Relaxed structures from a DFT study of C on O's site in a stack of amorphous HfO2 between Ti3AlC(001) electrodes

They can include metastable forms and reference structures, such as a clean host or a free molecule. Learned potentials proposed many of the starting structures, and made any amorphous part.

A periodic cell (Al24C17Hf63O125Ti56, net moment 0.7 μB), relaxed in r2SCAN:
285
Lattice="11.7866 0 0 0 11.7866 0 0.6227 -0.4848 26.7096" pbc="T T T"
Al 10.199 2.436 0.03
Al 1.485 5.071 -0.001
Ti 1.82 8.104 0.011
Al 7.444 11.053 0.023
Al 4.395 2.116 0.078
Al 1.649 10.838 0.073
Al 7.412 5.11 0.232
Al 4.556 7.963 0.179
Ti 0.082 6.625 1.82
Ti 8.954 9.569 1.779
Ti 8.956 0.787 1.946
Ti 0.059 3.664 1.946
Ti 2.983 3.651 1.878
Ti 8.998 6.685 1.924
Ti 5.96 0.68 1.959
C 1.551 2.164 2.01
C 4.494 5.092 2.045
C 10.383 5.158 1.962
Ti 2.993 6.524 2.042
C 7.478 8.076 1.966
Ti 6.003 9.536 2.028
Ti 0.106 9.557 1.98
C 4.493 10.977 1.992
C 10.4 11.035 1.989
Ti 3.009 0.655 2.062
C 7.427 2.186 2.082
Ti 5.923 3.594 2.146
Ti 8.884 3.701 2.12
C 1.561 8.053 2.084
Ti 0.101 0.687 2.21
Ti 6.008 6.565 2.199
Ti 3.075 9.472 2.207
Al 4.496 2.129 4.124
Al 10.38 2.209 4.113
Ti 1.617 2.29 4.093
Ti 4.37 4.986 4.131
Al 1.534 5.089 4.112
Al 7.478 5.093 4.107
Ti 10.521 5.213 4.068
Ti 1.453 7.904 4.13
Al 4.508 8.014 4.098
Al 10.416 8.085 4.06
Ti 7.569 8.184 4.051
Al 1.552 10.99 4.113
Al 7.462 11.032 4.078
Ti 10.29 10.969 4.082
Ti 4.631 11.066 4.1
Ti 7.411 2.058 4.156
Ti 5.992 6.556 5.979
Ti 3.069 9.493 6.033
Ti 3.033 0.681 6.142
Ti 11.835 0.743 6.087
C 1.551 2.17 6.145
C 10.396 5.135 6.138
Ti 8.936 6.619 6.073
C 7.445 8.048 6.136
Ti 5.993 9.518 6.115
Ti 11.865 9.538 6.126
Ti 5.973 3.594 6.19
Ti 8.934 3.622 6.163
C 4.514 5.079 6.225
Ti 3.013 6.519 6.203
C 1.57 8.056 6.202
Ti 8.867 9.6 6.199
C 4.495 10.978 6.201
C 10.401 11.026 6.17
Ti 8.947 0.713 6.287
C 7.443 2.137 6.255
Ti 11.879 3.666 6.311
Ti 6.007 0.621 6.403
Ti 3.101 3.547 6.368
Ti 11.888 6.586 6.389
Al 7.455 5.181 7.993
Al 4.589 7.883 7.983
Al 10.295 8.1 8.014
Al 1.553 11.047 7.985
Al 1.691 5.084 8.108
Ti 1.54 2.052 8.208
Al 10.379 2.244 8.234
Ti 10.185 5.189 8.203
Ti 7.441 8.024 8.24
Ti 1.798 8.434 8.218
Al 4.413 1.984 8.256
Ti 4.842 5.013 8.326
Ti 4.441 10.867 8.31
Al 7.403 10.92 8.295
Ti 10.395 10.914 8.273
Ti 7.313 2.203 8.372
C 6 0.617 8.659
O 1.611 5.302 9.928
Hf 11.924 6.923 9.931
O 3.846 1.417 9.961
O 1.163 2.269 10.127
O 10.472 2.678 10.071
O 10.626 5.349 10.108
O 4.208 10.081 10.122
Hf 3.364 6.571 10.213
O 10.268 10.788 10.236
O 7.421 7.948 10.305
O 7.252 2.587 10.366
O 4.671 4.947 10.628
O 1.862 8.078 10.566
Hf 9.29 9.009 10.742
Hf 6.544 6.104 10.782
Hf 11.226 0.728 10.868
Hf 5.794 1.212 10.933
Hf 11.998 3.983 10.889
O 1.321 -0.161 10.979
Hf 5.958 9.461 10.99
Hf 2.469 9.997 11.135
O 4.984 7.534 11.165
O 8.278 5.269 11.448
O 10.885 7.939 11.365
Hf 2.598 1.651 11.512
Hf 8.671 3.163 11.695
O 9.498 1.336 11.806
O 8.004 10.187 11.844
O 0.373 5.907 11.985
O 5.443 11.224 11.976
O 4.507 2.472 12.148
O 2.091 3.64 12.164
O 10.565 3.997 12.427
Hf 10.031 6.111 12.433
O 8.741 7.73 12.542
O 7.103 1.138 12.607
O 0.724 1.638 12.622
O 3.054 6.364 12.595
O 2.975 -0.03 12.723
Hf 4.074 4.366 12.684
O 3.677 9.241 12.7
O 10.938 11.419 12.693
O 1.115 9.552 12.788
O 6.178 8.73 12.899
Hf 8.875 -0.131 12.993
O 5.714 5.681 13.003
Hf 1.105 7.533 12.975
O 7.55 3.536 13.3
Hf 4.607 7.564 13.455
Hf 0.986 11.475 13.516
Hf 4.592 10.865 13.864
O 11.17 7.095 13.99
Hf 7.846 8.733 13.969
Hf 1.011 3.131 14.081
O 9.497 9.978 14.208
O 9.101 5.603 14.347
Hf 6.748 1.914 14.449
O 2.948 4.044 14.504
O 6.848 10.662 14.492
O 8.676 1.08 14.587
Hf 7.014 5.05 14.608
O 4.83 0.989 14.711
O 5.41 3.553 14.724
O 11.226 2.332 14.832
O 2.016 7.638 14.77
O 6.848 7.226 14.942
O 2.051 1.602 15.006
O 4.651 9.03 15.094
O 2.725 10.764 15.173
O 0.69 4.976 15.278
O 11.986 11.117 15.34
O 4.286 6.58 15.35
Hf 10.638 5.936 15.652
Hf 3.811 2.562 15.763
O 7.931 3.259 15.769
Hf 2.539 5.716 15.903
Hf 10.552 9.827 15.898
Hf 9.765 2.014 16.021
Hf 2.839 8.934 16.085
O 8.566 8.998 16.303
O 6.772 0.951 16.445
Hf 7.537 10.876 16.389
O 9.541 -0.249 16.512
O 10.215 4.046 16.592
O 11.104 7.875 16.614
O 6.595 5.288 16.657
Hf 5.762 7.543 16.702
Hf 1.67 0.097 16.791
O 3.465 4.346 16.995
O 9.163 6.314 17.036
O 6.156 9.689 17.21
O 1.395 9.844 17.286
O 11.52 1.045 17.37
O 2.247 2.072 17.428
Hf 8.386 4.472 17.407
O 1.995 7.121 17.358
O 4.914 2.399 17.589
O 3.659 -0.173 17.669
O 3.983 8.702 17.818
O 8.957 1.939 18.005
O 4.726 6.392 17.98
Hf 9.098 8.035 18.115
O 10.428 9.79 18.104
Hf 6.888 1.518 18.346
O 7.113 7.434 18.282
Hf 5.016 4.425 18.407
Hf 0.468 8.38 18.377
O 7.854 11.441 18.462
Hf 9.899 0.042 18.572
Hf 0.561 2.429 18.713
O 6.987 3.548 18.699
Hf 4.944 10.351 18.709
Hf 3.519 1.478 19.048
O 1.65 0.319 19.14
O 11.795 4.296 19.08
O 8.933 4.988 19.307
Hf 3.319 7.143 19.28
O 10.715 7.263 19.353
O 5.44 0.517 19.487
O 10.866 1.561 19.819
O 3.516 5.212 19.799
O 1.46 7.469 19.894
O 2.042 2.755 20.004
O 8.506 8.569 19.997
O 12.244 9.72 20.046
O 4.79 3.001 20.098
O 6.08 5.364 20.124
Hf 10.669 5.351 20.219
O 6.207 9.596 20.182
Hf 6.74 7.393 20.302
O 3.575 9.98 20.257
O 9.352 -0.358 20.626
O 7.644 1.932 20.742
Hf 7.649 4.097 20.675
O 4.691 7.635 20.693
Hf 1.856 10.992 20.923
O 3.456 0.886 21.115
Hf 9.619 1.541 21.329
O 9.668 3.688 21.424
O 8.071 6.125 21.433
Hf 8.034 10.018 21.362
Hf 4.519 4.796 21.549
Hf 11.644 8.349 21.476
Hf 5.369 1.533 21.578
O 0.837 0.746 21.811
O 11.321 6.229 21.893
Hf 4.831 9.469 21.925
Hf 1.914 2.45 21.98
O 6.183 11.319 22.072
O 6.266 3.503 22.211
O 6.871 8.403 22.264
O 9.842 8.883 22.256
O 3.732 3.143 22.502
O 0.577 3.837 22.607
O 3.051 5.644 22.637
O 1.371 7.706 22.566
O 0.663 10.101 22.593
O 5.661 6.046 22.834
O 3.21 10.564 22.753
O 10.509 1.657 23.085
Hf 7.515 6.6 23.304
O 8.366 10.69 23.284
Hf 1.115 5.821 23.41
O 4.03 8.265 23.36
Hf 10.409 3.807 23.558
O 5.149 1.354 23.658
O 8.401 4.618 23.662
Hf 12.091 0.21 23.769
O 2.179 1.517 23.885
Hf 2.087 9.013 23.916
Hf 6.891 -0.095 24.181
Hf 6.837 3.484 24.285
Hf 4.163 6.437 24.295
Hf 9.696 9.25 24.277
Hf 3.66 -0.029 24.596
O 7.732 1.739 24.612
O 4.988 4.438 24.649
O 11.282 5.31 24.579
O 5.304 10.528 24.58
Hf 3.555 2.98 24.716
O 8.452 7.672 24.681
O 10.705 10.915 24.678
O 2.204 7.083 24.807
O 11.387 8.24 24.752
O 2.226 4.512 24.863
O 1.744 10.882 24.903
O 10.361 3.074 25.361
O 11.967 1.016 25.678
Ti 10.941 4.669 26.542
Al 11.227 7.747 26.523
Ti 7.91 7.473 26.59
Ti 5.159 10.252 26.608
Ti 1.833 1.501 26.676
Ti 7.958 1.78 26.705
Ti 5.392 4.688 26.678
Ti 11.142 10.977 26.651

A periodic cell (Al24C17Hf63O125Ti56, net moment 0.2 μB), relaxed in r2SCAN:
285
Lattice="11.7866 0 0 0 11.7866 0 0.6227 -0.4848 26.7096" pbc="T T T"
Ti 7.306 2.329 0.001
Al 10.191 2.471 0.029
Al 1.475 5.129 -0.001
Ti 1.794 8.15 0.008
Al 7.431 11.12 0.035
Al 4.366 2.163 0.099
Al 1.622 10.919 0.104
Al 7.397 5.173 0.241
Al 4.55 8.033 0.161
Ti 0.075 6.683 1.831
Ti 8.932 9.642 1.798
Ti 8.935 0.86 1.938
Ti 2.966 3.731 1.901
Ti 11.822 3.728 1.926
Ti 5.947 0.749 1.991
C 1.532 2.239 2.01
C 10.366 5.225 1.967
Ti 2.985 6.611 2.009
Ti 8.981 6.754 1.95
C 7.461 8.151 1.977
Ti 0.078 9.62 2.004
Ti 5.979 9.606 2.018
C 4.47 11.052 2.025
C 10.379 11.106 2.004
Ti 2.999 0.743 2.118
C 7.406 2.262 2.09
Ti 8.868 3.77 2.124
C 4.477 5.169 2.058
C 1.54 8.125 2.095
Ti 0.084 0.756 2.204
Ti 5.91 3.677 2.191
Ti 5.988 6.648 2.202
Ti 3.049 9.548 2.193
Al 4.471 2.232 4.126
Al 10.358 2.284 4.113
Ti 1.53 2.397 4.087
Al 1.518 5.193 4.116
Ti 4.327 5.18 4.146
Al 7.471 5.195 4.116
Ti 10.521 5.256 4.077
Ti 1.503 7.976 4.149
Al 4.481 8.115 4.123
Al 10.404 8.162 4.065
Ti 7.527 8.278 4.064
Al 1.524 11.074 4.119
Ti 4.612 11.115 4.134
Al 7.434 11.108 4.093
Ti 10.244 11.078 4.094
Ti 7.433 2.121 4.166
Ti 5.985 6.674 6.035
Ti 3.001 0.793 6.088
Ti 11.798 0.844 6.107
C 1.534 2.273 6.134
Ti 5.945 3.705 6.093
C 10.382 5.222 6.146
Ti 8.935 6.714 6.071
Ti 3.034 9.622 6.074
Ti 11.821 9.625 6.092
Ti 8.925 3.697 6.177
Ti 3.011 3.751 6.248
C 4.501 5.22 6.237
C 1.543 8.169 6.217
C 7.43 8.151 6.153
Ti 5.937 9.596 6.175
Ti 8.829 9.704 6.226
C 10.37 11.123 6.179
C 7.418 2.24 6.271
Ti 11.829 3.725 6.343
C 4.471 11.107 6.255
Ti 6.01 0.693 6.402
Ti 8.909 0.801 6.361
Ti 11.924 6.635 6.393
Ti 3.088 6.739 6.445
Al 4.45 2.243 8.04
Al 7.439 5.234 7.972
Al 10.342 8.167 8.009
Al 1.474 11.156 7.955
Al 1.677 5.13 8.108
Ti 1.614 2.14 8.186
Ti 10.163 5.284 8.211
Ti 7.536 8.074 8.246
Al 4.615 8.285 8.162
Ti 1.67 8.569 8.239
Al 10.353 2.3 8.269
Ti 4.811 5.015 8.326
Ti 10.351 10.94 8.274
Ti 7.219 2.339 8.406
Al 7.298 10.967 8.367
Ti 4.272 11.181 8.4
C 5.865 0.786 8.612
O 4.31 9.486 9.778
O 1.645 5.338 9.922
Hf 11.946 6.947 9.941
O 1.188 2.21 10.095
O 10.478 2.643 10.11
O 10.64 5.359 10.109
Hf 3.356 6.639 10.172
O 10.219 10.787 10.235
O 3.7 0.238 10.309
O 7.509 7.85 10.307
O 7.235 2.513 10.412
O 4.616 4.926 10.534
O 1.898 8.177 10.475
Hf 6.585 6.012 10.74
Hf 9.336 8.97 10.756
Hf 11.184 0.673 10.912
Hf 5.736 1.038 10.896
Hf 12.027 3.978 10.856
Hf 6.038 9.311 10.969
O 1.214 11.495 11.043
Hf 2.736 10.134 11.119
O 5.065 7.392 11.162
Hf 2.548 1.484 11.439
O 10.936 7.942 11.395
O 8.304 5.23 11.477
Hf 8.716 3.153 11.632
O 9.435 1.291 11.84
O 4.414 2.394 11.858
O 8.004 10.078 11.871
O 5.334 10.968 11.91
O 0.405 5.903 11.961
O 2.023 3.603 12.124
O 10.629 3.963 12.406
Hf 3.973 4.343 12.461
Hf 10.085 6.07 12.454
O 3.056 6.317 12.515
O 6.963 0.922 12.619
O 0.765 1.547 12.616
O 8.8 7.672 12.562
O 3.684 9.107 12.681
O 10.886 11.367 12.711
O 2.949 -0.128 12.788
O 1.16 9.508 12.784
O 6.214 8.58 12.892
Hf 8.827 -0.209 12.994
O 5.673 5.514 12.997
Hf 1.145 7.525 12.96
O 7.581 3.388 13.269
Hf 4.64 7.448 13.448
Hf 0.958 11.367 13.493
Hf 4.592 10.763 13.901
O 11.218 7.038 14.004
Hf 7.865 8.636 13.977
Hf 1.039 3.056 14.061
O 9.479 9.925 14.235
O 9.146 5.512 14.347
Hf 6.746 1.796 14.442
O 3.011 3.975 14.443
O 6.818 10.555 14.498
O 8.651 0.967 14.604
Hf 7.023 4.913 14.589
O 4.815 0.9 14.681
O 11.217 2.272 14.771
O 5.492 3.415 14.822
O 2.065 7.55 14.752
O 6.874 7.107 14.926
O 2.06 1.55 15.024
O 4.668 8.93 15.088
O 2.769 10.682 15.209
O 0.721 4.885 15.265
O 4.326 6.489 15.343
O 12.006 11.032 15.348
Hf 3.84 2.508 15.746
Hf 10.67 5.857 15.654
O 7.987 3.182 15.757
Hf 2.569 5.635 15.867
Hf 10.561 9.762 15.907
Hf 9.79 1.945 15.998
Hf 2.855 8.848 16.097
O 8.571 8.918 16.315
O 6.746 0.867 16.444
Hf 7.554 10.808 16.378
O 9.557 11.475 16.517
O 10.263 3.964 16.607
O 11.122 7.815 16.626
O 6.631 5.207 16.655
Hf 5.8 7.459 16.683
Hf 1.694 0.043 16.784
O 3.486 4.284 16.98
O 9.201 6.238 17.044
O 6.168 9.628 17.202
O 2.02 7.055 17.337
O 1.423 9.785 17.298
O 11.529 1.002 17.355
O 2.256 2.023 17.431
Hf 8.418 4.393 17.405
O 4.925 2.346 17.6
O 3.672 -0.21 17.674
O 3.996 8.652 17.826
O 8.959 1.881 17.99
O 4.751 6.335 17.965
Hf 9.117 7.969 18.119
O 10.443 9.736 18.105
Hf 6.893 1.461 18.331
O 7.136 7.37 18.281
Hf 5.04 4.371 18.399
Hf 0.485 8.333 18.376
O 7.862 11.387 18.457
Hf 9.908 0 18.569
Hf 0.567 2.4 18.689
O 7.007 3.491 18.707
Hf 4.955 10.308 18.693
Hf 3.526 1.44 19.047
O 1.654 0.277 19.142
O 11.813 4.27 19.082
O 8.951 4.94 19.31
Hf 3.333 7.09 19.259
O 10.728 7.231 19.381
O 5.452 0.48 19.494
O 10.87 1.539 19.806
O 3.532 5.165 19.79
O 1.483 7.427 19.883
O 2.044 2.724 19.988
O 8.511 8.546 19.991
O 4.803 2.968 20.104
O 6.095 5.328 20.12
O 12.252 9.681 20.051
Hf 10.682 5.31 20.225
O 6.212 9.565 20.173
Hf 6.748 7.364 20.294
O 3.583 9.968 20.256
O 9.368 11.401 20.625
Hf 7.66 4.066 20.678
O 4.696 7.6 20.682
O 7.663 1.903 20.775
Hf 1.855 10.97 20.921
O 3.46 0.872 21.122
Hf 9.64 1.513 21.332
O 9.682 3.665 21.434
O 8.076 6.108 21.43
Hf 8.033 9.999 21.352
Hf 4.532 4.786 21.546
Hf 11.621 8.325 21.469
Hf 5.378 1.511 21.57
O 0.839 0.733 21.809
O 11.319 6.209 21.901
Hf 4.831 9.454 21.905
Hf 1.921 2.437 21.962
O 6.172 11.287 22.072
O 6.269 3.491 22.217
O 6.874 8.391 22.258
O 9.83 8.87 22.262
O 3.724 3.15 22.506
O 0.592 3.832 22.605
O 3.062 5.653 22.63
O 1.362 7.707 22.556
O 0.652 10.099 22.603
O 5.676 6.037 22.844
O 3.209 10.553 22.752
O 10.525 1.653 23.095
Hf 7.527 6.611 23.3
O 8.367 10.704 23.275
Hf 1.121 5.82 23.401
O 4.034 8.266 23.358
O 5.137 1.34 23.647
Hf 10.419 3.806 23.556
O 8.418 4.632 23.662
Hf 12.098 0.217 23.774
O 2.179 1.524 23.883
Hf 2.082 9.019 23.896
Hf 6.89 -0.08 24.175
Hf 6.844 3.524 24.285
Hf 4.156 6.444 24.291
Hf 9.694 9.271 24.276
Hf 3.665 -0.007 24.585
O 7.709 1.762 24.611
O 11.295 5.312 24.579
O 5.3 10.551 24.608
Hf 3.543 3.004 24.711
O 4.988 4.449 24.66
O 8.433 7.71 24.683
O 10.704 10.934 24.689
O 2.199 7.101 24.801
O 11.374 8.26 24.763
O 2.233 4.545 24.865
O 1.762 10.878 24.912
O 10.334 3.097 25.366
O 11.969 1.043 25.677
Ti 10.913 4.712 26.544
Al 11.212 7.798 26.542
Ti 7.906 7.529 26.599
Ti 5.173 10.359 26.64
Ti 1.829 1.553 26.678
Ti 5.383 4.73 26.69
Ti 11.122 11.02 26.66

A periodic cell (Al24C16Hf63O126Ti56), relaxed in r2SCAN:
285
Lattice="11.7866 0 0 0 11.7866 0 0.6227 -0.4848 26.7096" pbc="T T T"
Ti 7.301 2.33 0.006
Al 10.188 2.471 0.03
Ti 1.795 8.155 0.008
Al 7.43 11.12 0.035
Al 4.361 2.159 0.105
Al 1.624 10.921 0.109
Al 7.398 5.172 0.248
Al 4.551 8.039 0.161
Ti 0.069 6.692 1.832
Ti 8.939 9.638 1.795
Ti 8.925 0.853 1.936
Ti 2.965 3.731 1.897
Ti 11.823 3.734 1.921
Ti 5.942 0.754 1.993
C 1.529 2.24 2.008
C 4.478 5.173 2.046
C 10.364 5.226 1.965
Ti 2.981 6.614 1.998
Ti 8.974 6.748 1.963
C 7.463 8.154 1.979
Ti 0.085 9.631 2.014
Ti 5.985 9.617 2.012
C 4.472 11.057 2.046
C 10.377 11.106 2.012
Ti 2.995 0.743 2.138
C 7.404 2.26 2.101
Ti 8.871 3.761 2.128
C 1.542 8.132 2.094
Ti 0.073 0.766 2.212
Ti 5.911 3.679 2.2
Ti 5.981 6.66 2.206
Ti 3.055 9.553 2.2
Al 4.462 2.241 4.126
Al 10.343 2.28 4.115
Ti 1.507 2.409 4.084
Al 1.509 5.205 4.1
Ti 4.312 5.197 4.129
Al 7.475 5.193 4.108
Ti 10.524 5.243 4.075
Ti 1.514 7.987 4.149
Al 4.493 8.141 4.127
Al 10.409 8.164 4.065
Ti 7.523 8.303 4.067
Al 1.527 11.081 4.13
Al 7.435 11.103 4.115
Ti 10.228 11.084 4.103
Ti 7.411 2.084 4.181
Ti 4.639 11.132 4.161
Ti 5.982 6.685 6.008
Ti 8.932 6.695 6.044
Ti 2.99 0.812 6.082
Ti 11.766 0.86 6.121
C 1.514 2.279 6.128
Ti 5.936 3.734 6.067
C 10.379 5.219 6.143
C 7.426 8.15 6.149
Ti 3.063 9.627 6.092
Ti 11.838 9.64 6.098
Ti 8.933 3.668 6.176
Ti 2.974 3.78 6.204
C 4.49 5.231 6.21
C 1.551 8.182 6.217
Ti 8.884 9.642 6.238
C 10.36 11.126 6.184
C 7.391 2.248 6.269
Ti 11.832 3.743 6.347
Ti 5.981 9.645 6.257
C 4.474 11.137 6.289
Ti 8.836 0.745 6.43
Ti 11.923 6.643 6.378
Ti 3.078 6.741 6.409
Ti 5.958 0.759 6.488
Al 7.45 5.222 7.943
Al 1.502 11.165 7.949
Al 4.332 2.384 8.014
Al 10.363 8.144 8.016
Al 1.688 5.152 8.106
Ti 1.564 2.151 8.181
Ti 10.165 5.279 8.207
Ti 7.533 7.947 8.228
Al 4.625 8.244 8.152
Ti 1.684 8.57 8.24
Al 10.319 2.293 8.264
Ti 7.247 2.468 8.346
Ti 4.843 5.146 8.295
Ti 10.398 10.927 8.283
Al 7.389 10.852 8.403
Ti 4.277 11.164 8.428
O 5.568 1.177 8.662
O 4.297 9.482 9.803
O 1.654 5.34 9.921
Hf 11.953 6.948 9.947
O 1.171 2.198 10.101
O 10.469 2.647 10.102
O 10.648 5.359 10.105
Hf 3.367 6.649 10.192
O 10.245 10.774 10.238
O 3.755 0.253 10.296
O 7.509 7.872 10.282
O 7.223 2.428 10.368
O 4.632 4.934 10.534
O 1.9 8.181 10.497
Hf 6.567 6.03 10.748
Hf 9.357 8.956 10.745
Hf 11.201 0.678 10.909
Hf 5.773 0.978 10.93
Hf 12.031 3.978 10.851
Hf 6.065 9.354 10.933
O 1.239 11.494 11.025
Hf 2.761 10.128 11.147
O 5.07 7.413 11.189
Hf 2.559 1.479 11.428
O 10.944 7.934 11.406
O 8.293 5.218 11.459
Hf 8.715 3.147 11.587
O 9.426 1.283 11.817
O 4.437 2.368 11.845
O 8.024 10.074 11.867
O 0.412 5.893 11.968
O 5.293 10.949 11.957
O 2.044 3.59 12.111
O 10.614 3.955 12.388
Hf 10.087 6.06 12.449
Hf 3.989 4.332 12.461
O 3.073 6.3 12.526
O 8.784 7.654 12.539
O 6.948 0.897 12.622
O 0.774 1.546 12.611
O 3.64 9.082 12.73
O 10.898 11.383 12.711
O 2.949 -0.128 12.79
O 1.137 9.512 12.8
O 6.2 8.638 12.884
Hf 8.85 -0.213 12.989
O 5.692 5.508 12.98
Hf 1.157 7.527 12.961
O 7.588 3.364 13.241
Hf 4.665 7.45 13.445
Hf 0.966 11.369 13.505
Hf 4.595 10.748 13.93
O 11.215 7.03 13.997
Hf 7.861 8.645 13.951
Hf 1.049 3.047 14.058
O 9.492 9.912 14.22
O 9.147 5.504 14.339
Hf 6.751 1.788 14.448
O 3.016 3.965 14.438
O 6.823 10.563 14.512
O 8.665 0.975 14.587
Hf 7.043 4.905 14.56
O 4.819 0.892 14.695
O 11.229 2.267 14.773
O 5.497 3.408 14.804
O 2.045 7.539 14.767
O 6.856 7.115 14.884
O 2.066 1.541 15.023
O 4.677 8.92 15.11
O 2.766 10.672 15.215
O 0.723 4.877 15.259
O 4.323 6.484 15.339
O 12.007 11.03 15.356
Hf 10.678 5.857 15.647
Hf 3.844 2.5 15.745
O 7.988 3.18 15.743
Hf 2.569 5.628 15.862
Hf 10.56 9.755 15.901
Hf 9.793 1.944 15.993
Hf 2.855 8.835 16.101
O 8.572 8.912 16.308
O 6.761 0.868 16.446
Hf 7.552 10.797 16.392
O 9.554 11.469 16.512
O 10.26 3.963 16.597
O 6.652 5.227 16.617
O 11.13 7.813 16.622
Hf 5.808 7.44 16.671
Hf 1.694 0.033 16.791
O 3.486 4.275 16.978
O 9.211 6.239 17.04
O 6.17 9.616 17.214
O 2.023 7.041 17.342
O 1.429 9.776 17.305
O 11.528 0.997 17.357
O 2.257 2.014 17.432
Hf 8.416 4.399 17.391
O 4.925 2.337 17.6
O 3.674 -0.219 17.676
O 3.993 8.642 17.833
O 8.961 1.879 17.985
O 4.759 6.321 17.963
Hf 9.119 7.967 18.117
O 10.443 9.732 18.102
Hf 6.896 1.461 18.337
O 7.141 7.36 18.279
Hf 5.025 4.358 18.409
Hf 0.486 8.327 18.378
O 7.864 11.385 18.463
Hf 9.91 -0.002 18.566
Hf 0.568 2.396 18.688
O 7.002 3.497 18.691
Hf 4.953 10.297 18.697
Hf 3.526 1.428 19.048
O 1.654 0.268 19.143
O 11.814 4.265 19.079
O 8.951 4.933 19.3
Hf 3.334 7.081 19.255
O 10.727 7.226 19.38
O 5.452 0.472 19.494
O 10.871 1.535 19.806
O 3.531 5.155 19.792
O 1.486 7.421 19.883
O 2.045 2.716 19.988
O 8.511 8.544 19.989
O 4.804 2.96 20.103
O 6.092 5.323 20.122
O 12.25 9.674 20.053
Hf 10.68 5.304 20.223
O 6.212 9.561 20.176
Hf 6.749 7.361 20.291
O 3.582 9.963 20.262
O 9.369 11.398 20.626
Hf 7.659 4.064 20.668
O 4.697 7.594 20.68
O 7.664 1.902 20.755
Hf 1.852 10.963 20.926
O 3.46 0.867 21.124
Hf 9.639 1.512 21.329
O 9.679 3.664 21.431
O 8.077 6.105 21.425
Hf 8.034 9.996 21.353
Hf 11.617 8.32 21.471
Hf 5.376 1.504 21.573
Hf 4.536 4.783 21.552
O 0.839 0.73 21.811
O 11.317 6.204 21.899
Hf 4.829 9.447 21.907
Hf 1.922 2.434 21.963
O 6.171 11.285 22.074
O 6.274 3.483 22.216
O 6.874 8.387 22.258
O 9.827 8.865 22.265
O 3.727 3.146 22.505
O 0.593 3.829 22.603
O 3.064 5.652 22.629
O 1.36 7.704 22.556
O 0.647 10.096 22.603
O 5.679 6.033 22.846
O 3.207 10.547 22.755
O 10.523 1.653 23.092
Hf 7.53 6.61 23.298
O 8.365 10.702 23.276
Hf 1.123 5.816 23.4
O 4.032 8.261 23.359
Hf 10.42 3.806 23.555
O 5.134 1.336 23.65
O 8.422 4.633 23.662
Hf 12.095 0.217 23.776
O 2.178 1.523 23.885
Hf 2.075 9.016 23.901
Hf 6.891 -0.081 24.179
Hf 6.848 3.525 24.284
Hf 4.155 6.441 24.294
Hf 9.694 9.272 24.28
Hf 3.662 -0.014 24.585
O 7.708 1.762 24.615
O 11.297 5.313 24.578
O 5.302 10.552 24.616
Hf 3.546 3 24.714
O 4.989 4.445 24.658
O 8.436 7.707 24.685
O 10.699 10.938 24.693
O 2.197 7.097 24.802
O 11.382 8.268 24.763
O 2.236 4.543 24.862
O 1.756 10.877 24.911
O 10.336 3.097 25.364
O 11.967 1.044 25.679
Ti 10.909 4.713 26.543
Al 11.219 7.806 26.543
Ti 7.908 7.526 26.6
Ti 1.831 1.551 26.677
Al 2.095 4.646 26.705
Ti 5.389 4.73 26.685
Ti 5.165 10.368 26.652
Ti 11.126 11.019 26.664
